Relaxed crystal structures

MnFe6Al (Cmmm), relaxed in r2SCAN:
{"group": "Cmmm", "cell": {"a": 7.246, "b": 10.276, "c": 10.28}, "sites": [["Mn", "4i", 0, 0.2472, 0], ["Mn", "4k", 0, 0, 0.2484], ["Fe", "2a", 0, 0, 0], ["Fe", "2b", 0.5, 0, 0], ["Fe", "2c", 0.5, 0, 0.5], ["Fe", "2d", 0, 0, 0.5], ["Fe", "8n", 0, 0.2501, 0.2503], ["Fe", "16r", 0.2518, 0.1247, 0.125], ["Fe", "16r", 0.251, 0.1252, 0.375], ["Al", "4j", 0, 0.2484, 0.5], ["Al", "4l", 0, 0.5, 0.2492]]}

MnFe3Al4 (Im-3m), no spin, relaxed in r2SCAN:
{"group": "Im-3m", "cell": {"a": 5.71}, "sites": [["Mn", "2a", 0, 0, 0], ["Fe", "6b", 0, 0.5, 0.5], ["Al", "8c", 0.25, 0.25, 0.25]]}

MnFe3Si4 (Im-3m), relaxed in r2SCAN:
{"group": "Im-3m", "cell": {"a": 5.466}, "sites": [["Mn", "2a", 0, 0, 0], ["Fe", "6b", 0, 0.5, 0.5], ["Si", "8c", 0.25, 0.25, 0.25]]}

MnFe4Si3 (Im-3m), relaxed in r2SCAN:
{"group": "Im-3m", "cell": {"a": 5.497}, "sites": [["Mn", "2a", 0, 0, 0], ["Fe", "8c", 0.25, 0.25, 0.25], ["Si", "6b", 0, 0.5, 0.5]]}

MnFe5Si4 (R-3m), relaxed in r2SCAN:
{"group": "R-3m", "cell": {"a": 3.887, "c": 23.858}, "sites": [["Mn", "3a", 0, 0, 0], ["Fe", "6c", 0, 0, 0.1019], ["Fe", "6c", 0, 0, 0.2966], ["Fe", "3b", 0, 0, 0.5], ["Si", "6c", 0, 0, 0.199], ["Si", "6c", 0, 0, 0.398]]}

MnFe3Si2 (P-3m1), relaxed in r2SCAN:
{"group": "P-3m1", "cell": {"a": 3.907, "c": 4.817}, "sites": [["Mn", "1a", 0, 0, 0], ["Fe", "1b", 0, 0, 0.5], ["Fe", "2d", "1/3", "2/3", 0.18], ["Si", "2d", "1/3", "2/3", 0.6823]]}

MnFe5Si4 (Cmcm), relaxed in r2SCAN:
{"group": "Cmcm", "cell": {"a": 12.358, "b": 10.839, "c": 7.132}, "sites": [["Mn", "8g", 0.1891, 0.495, 0.25], ["Fe", "4a", 0, 0, 0], ["Fe", "4c", 0, 0.3712, 0.25], ["Fe", "8f", 0, 0.2261, 0.5694], ["Fe", "8g", 0.2212, 0.7673, 0.25], ["Fe", "16h", 0.1712, 0.1218, 0.0562], ["Si", "4c", 0, 0.1468, 0.25], ["Si", "4c", 0, 0.5933, 0.25], ["Si", "8g", 0.1101, 0.9427, 0.25], ["Si", "16h", 0.1417, 0.3502, 0.011]]}

MnFe5Si4 (C2/m), relaxed in r2SCAN:
{"group": "C2/m", "cell": {"a": 11.684, "b": 3.872, "c": 4.773, "beta": 105.93}, "sites": [["Mn", "2a", 0, 0, 0], ["Fe", "2c", 0, 0, 0.5], ["Fe", "4i", 0.2032, 0, 0.3054], ["Fe", "4i", 0.396, 0, 0.1084], ["Si", "4i", 0.1982, 0, 0.8014], ["Si", "4i", 0.4017, 0, 0.6143]]}
